Relaxed surfaces of CsMg2B5F20 (P-1)

Miller indices refer to the conventional cell with roughly a = 8.3 Å, b = 12.7 Å, c = 10.3 Å, alpha = 110.7°, beta = 66.2°, gamma = 109.1°. A slab's termination, or an adsorbate's site, needn't be the most stable one. Unless it was free, the lattice is the bulk crystal's, which may come from another functional.

A (001) slab (20 B, 4 Cs, 80 F and 8 Mg atoms), relaxed in r2SCAN:
112
Lattice="8.3466 0 0 4.0429 12.0258 0 0 0 33.1089" pbc="T T F"
Cs 8.316 0.109 8.375
F 3.082 0.131 9.013
F 6.692 2.641 9.118
F 11.001 9.474 9.124
F 2.665 4.887 9.15
F 6.934 7.231 9.165
B 6.944 12.02 10.367
B 6.872 2.563 10.474
B 2.697 4.878 10.487
B 6.898 7.274 10.501
B 10.994 9.643 10.485
F 5.752 11.431 10.673
F 7.966 1.821 10.812
F 11.123 10.951 10.847
F 8.021 11.259 10.934
F 2.972 1.299 10.975
F 7.01 3.887 11.029
F 3.718 4.016 10.987
F 9.808 4.424 11.041
F 2.941 6.172 11.029
F 5.646 6.811 11.011
F 7.094 8.589 11
F 9.781 9.108 11.043
F 5.688 2.01 11.071
F 7.908 6.455 11.09
F 3.715 8.86 11.053
Mg 4.084 2.422 12.131
Mg 8.262 4.852 12.215
Mg 4.111 7.315 12.184
Mg 8.269 9.724 12.171
F 6.666 10.153 13.214
F 2.589 3.02 13.299
F 8.658 3.293 13.347
F 5.262 3.54 13.318
F 4.45 5.678 13.291
F 10.904 7.728 13.339
F 8.647 8.146 13.344
F 5.381 8.252 13.349
F 4.347 0.912 13.371
F 6.71 5.314 13.396
F 9.419 5.986 13.36
F 9.358 10.855 13.38
F 1.225 1.188 13.523
F 4.4 10.306 13.573
F 6.608 0.701 13.691
B 1.375 2.486 13.879
B 5.452 4.845 13.853
B 9.655 7.298 13.886
B 5.521 9.593 13.884
B 5.405 0.131 13.969
F 1.433 2.657 15.245
F 5.381 4.82 15.199
F 9.666 7.307 15.218
F 5.766 9.533 15.222
F 5.167 0.047 15.323
Cs 4.006 11.901 16.15
Cs 4.031 2.62 16.959
F 7.174 2.448 17.786
F 2.271 4.988 17.887
F 6.718 7.214 17.891
F 11.003 9.701 17.91
F 6.604 11.864 17.864
B 6.936 2.364 19.14
B 2.62 0.01 19.23
B 2.517 4.928 19.225
B 6.728 7.223 19.222
B 10.932 9.676 19.256
F 5.733 1.794 19.418
F 3.637 4.215 19.536
F 2.769 1.307 19.586
F 7.994 1.584 19.738
F 7.025 3.666 19.729
F 6.965 8.535 19.749
F 9.674 9.207 19.713
F 2.656 6.269 19.76
F 7.737 6.375 19.765
F 5.48 6.793 19.77
F 3.587 8.843 19.818
F 11.122 10.981 19.791
F 7.725 11.228 19.762
F 5.448 11.501 19.81
F 9.718 4.368 19.895
Mg 8.115 4.797 20.938
Mg 3.926 7.206 20.925
Mg 8.122 9.669 20.894
Mg 8.257 0.073 20.978
F 6.653 0.485 22.038
F 8.476 8.066 22.018
F 1.023 1.197 22.133
F 6.602 5.413 22.066
F 4.322 5.661 22.056
F 9.29 5.932 22.108
F 10.738 7.71 22.098
F 5.096 8.349 22.08
F 6.575 10.097 22.068
F 4.319 10.505 22.122
F 9.374 10.634 22.08
F 8.362 3.262 22.174
F 4.375 0.674 22.297
F 5.261 3.57 22.262
F 2.285 3.09 22.436
B 5.389 4.878 22.624
B 9.486 7.247 22.608
B 5.34 9.643 22.622
B 9.512 11.958 22.635
B 1.093 2.501 22.742
F 9.45 7.29 23.944
F 5.383 5.047 23.985
F 5.372 9.634 23.959
F 9.692 11.88 23.991
F 0.912 2.364 24.096
Cs 4.025 2.386 24.734

A (011) slab (30 B, 6 Cs, 120 F and 12 Mg atoms), relaxed in r2SCAN with the first 56 atoms held:
168
Lattice="8.3466 0 0 -0.3095 16.9802 0 0 0 37.5845" pbc="T T F"
F 5.356 5.608 15.767
B 1.402 2.92 15.851
F 4.348 1.329 16.214
F 1.235 1.63 16.228
F 7.714 13.623 16.343
F 5.443 13.928 16.307
F 2.776 13.439 16.537
F 6.603 1.377 16.64
B 2.586 12.048 16.748
F 6.636 9.252 16.781
F 1.505 3.777 16.928
Mg 3.937 15.027 16.997
B 5.392 1.053 17.167
F 1.317 11.872 17.357
F 5.012 16.622 17.428
F 2.313 15.903 17.643
F 6.95 11.315 17.729
F 3.572 11.626 17.677
F 0.034 16.174 17.798
F 2.351 7.337 17.924
B 6.691 9.923 17.93
Mg 8.107 12.885 18.12
F 5.123 1.746 18.328
Cs 4.021 4.771 18.441
B 1.139 15.727 18.461
F 5.463 9.841 18.657
F 1.02 14.294 18.65
F 7.716 9.433 18.795
F 4.315 14.243 18.79
F 2.665 9.382 18.934
F 6.568 13.835 18.928
Cs -0.026 1.925 19.144
B 2.546 7.95 19.123
F 7.218 4.95 19.257
Mg 3.924 10.791 19.464
B 5.341 13.753 19.654
F 1.334 16.339 19.661
F 3.651 7.502 19.786
F 1.372 7.773 19.942
F 0.113 12.05 19.907
F 5.082 12.361 19.855
F 7.019 7.054 20.157
F 2.368 11.804 20.227
B 6.949 5.643 20.417
Mg 8.095 8.649 20.588
F 2.489 2.919 20.657
B 1.099 11.628 20.836
F 5.396 14.424 20.803
F 5.738 5.319 20.944
F 0.908 10.237 21.047
F 4.318 10.053 21.241
F 6.588 9.748 21.278
F 2.759 5.066 21.357
F 7.993 5.367 21.37
B 2.592 3.776 21.733
F 6.985 1.088 21.817
F 2.635 7.548 8.113
F 7.126 4.839 9.348
B 2.329 7.118 9.344
F 1.631 5.961 9.444
F 1.543 8.17 10.036
F 3.544 7.011 10.147
F 7.369 6.882 10.369
B 7.068 5.491 10.501
F 2.644 2.52 10.558
F 5.761 5.402 11.093
Mg -0.037 8.494 11.056
F 1.297 12.452 11.057
F 6.51 9.222 11.171
F 0.612 10.286 11.428
F 3.053 4.575 11.497
F 7.975 4.98 11.479
F 4.279 9.647 11.471
F 7.469 12.045 11.629
F 6.71 0.615 11.712
B 2.73 3.207 11.696
Mg 4.112 6.214 11.824
B 0.44 11.679 11.837
B 5.393 9.151 12.086
Cs -0.248 15.039 12.243
F 1.506 3.169 12.434
F 5.225 7.75 12.36
F 3.743 2.676 12.559
F 7.045 2.673 12.695
F 2.545 7.102 12.688
F 0.327 7.632 12.767
B 6.918 1.248 12.904
Cs 3.898 12.249 12.957
F 2.941 15.268 13.001
Mg -0.053 4.105 13.22
F 5.713 9.806 13.237
F 0.807 11.782 13.163
B 1.401 7.047 13.53
F 8.026 0.796 13.558
F 4.51 5.412 13.645
F 5.749 1.081 13.73
F 1.084 5.671 13.705
F 3.032 0.366 13.942
F 6.748 5.117 14.011
B 2.664 15.936 14.179
Mg 4.113 1.965 14.362
F 6.52 13.219 14.418
B 5.464 4.957 14.588
F 1.585 7.678 14.687
F 1.453 15.587 14.691
F 5.252 3.563 14.778
F 2.599 3.052 15.049
F 0.327 3.352 15.003
F 6.807 15.356 15.13
F 3.703 15.642 15.127
B 6.635 14.062 15.5
F 2.688 11.368 15.588
F 0.997 12.308 21.996
B 5.396 9.614 22.084
F 1.396 3.644 22.536
F -0.018 8.034 22.457
F 5.225 8.321 22.454
F 3.667 3.344 22.581
F 7.089 3.133 22.807
F 2.232 8.089 22.894
F 2.099 15.999 22.897
B 6.877 1.739 22.996
Mg 8.227 4.731 23.222
F 5.511 10.457 23.167
B 1.021 7.74 23.406
F 5.593 1.579 23.574
F 0.962 6.33 23.642
F 2.91 1.025 23.879
F 7.831 1.284 23.94
F 6.592 5.615 23.854
F 4.315 5.9 24.026
B 2.283 16.629 24.054
F 6.318 13.87 24.348
Mg 4.047 2.591 24.364
F 2.878 11.895 24.421
F 0.744 8.408 24.584
Cs 8.133 11.428 24.628
B 5.423 5.448 24.68
F 3.358 16.044 24.817
F 5.296 4.023 24.89
F 1.14 16.574 24.896
F 0.251 4.02 25.025
F 2.489 3.527 25.15
F 6.806 15.926 25.225
Cs 3.933 8.638 25.342
B 6.638 14.525 25.498
B 3.245 11.998 25.748
Mg 8.229 0.482 25.76
B 1.264 3.489 25.888
F 5.631 6.081 25.873
F 4.562 11.632 25.955
F 4.366 1.716 26.106
F 0.942 2.121 26.087
F 7.753 14.03 26.113
F 3.072 13.39 26.157
F 5.521 14.454 26.414
F 6.58 1.294 26.491
F 2.388 11.224 26.528
Mg 3.722 15.182 26.529
F 1.35 4.176 27.026
B 5.273 1.205 27.083
F 4.663 16.794 27.215
F 0.141 16.666 27.438
F 2.142 15.506 27.549
F 2.363 0.735 28.141
F 5.215 1.857 28.237
B 1.355 16.558 28.241
F 1.05 16.128 29.471
